Relaxed structures from a DFT study of the reaction NH3* → NH2* + H* on Mo(110) precovered with 7.1 F per nm²

They can include metastable forms and reference structures, such as a clean host or a free molecule. Learned potentials proposed many of the starting structures, and made any amorphous part.

A slab (F8Mo64), relaxed in rev-vdW-DF2 with the first 32 atoms held:
72
Lattice="10.9074 0 0 -3.6358 10.2836 0 0 0 22.5" pbc="T T F"
Mo 0 0 6
Mo 2.727 0 6
Mo 5.454 0 6
Mo 8.181 0 6
Mo -0.909 2.571 6
Mo 1.818 2.571 6
Mo 4.545 2.571 6
Mo 7.272 2.571 6
Mo -1.818 5.142 6
Mo 0.909 5.142 6
Mo 3.636 5.142 6
Mo 6.363 5.142 6
Mo -2.727 7.713 6
Mo 0 7.713 6
Mo 2.727 7.713 6
Mo 5.454 7.713 6
Mo 0.909 1.285 8.226
Mo 3.636 1.285 8.226
Mo 6.363 1.285 8.226
Mo 9.089 1.285 8.226
Mo 0 3.856 8.226
Mo 2.727 3.856 8.226
Mo 5.454 3.856 8.226
Mo 8.181 3.856 8.226
Mo -0.909 6.427 8.226
Mo 1.818 6.427 8.226
Mo 4.545 6.427 8.226
Mo 7.272 6.427 8.226
Mo -1.818 8.998 8.226
Mo 0.909 8.998 8.226
Mo 3.636 8.998 8.226
Mo 6.363 8.998 8.226
Mo -0.909 2.573 10.446
Mo 0.908 5.15 10.435
Mo 6.373 5.14 10.445
Mo 5.442 0.001 10.479
Mo 10.902 0.006 10.468
Mo 1.827 2.553 10.465
Mo 4.555 2.56 10.51
Mo 7.263 2.572 10.459
Mo -1.818 5.148 10.485
Mo 3.642 5.132 10.473
Mo -2.715 7.7 10.467
Mo 0.009 7.703 10.493
Mo 2.734 7.706 10.466
Mo 5.451 7.72 10.466
Mo -0.911 10.266 10.476
Mo 4.551 10.277 10.457
Mo 2.632 3.827 12.538
Mo 6.574 1.27 12.634
Mo 9.104 1.458 12.62
Mo 0.05 3.93 12.553
Mo 8.274 3.899 12.606
Mo 4.607 6.257 12.626
Mo 7.118 6.425 12.636
Mo -1.966 8.997 12.642
Mo 0.971 1.152 12.678
Mo 3.452 1.235 12.731
Mo 5.417 3.826 12.678
Mo -0.697 6.437 12.689
Mo 1.796 6.54 12.687
Mo 6.42 8.844 12.662
Mo 1.09 9.014 12.658
Mo 3.605 9.142 12.657
F 3.824 3.015 14.093
F -0.456 1.315 14.24
F 6.304 2.646 14.218
F 7.971 5.316 14.194
F 3.236 6.353 14.238
F -1.292 7.769 14.221
F 5.007 8.973 14.226
F 0.532 10.271 14.269
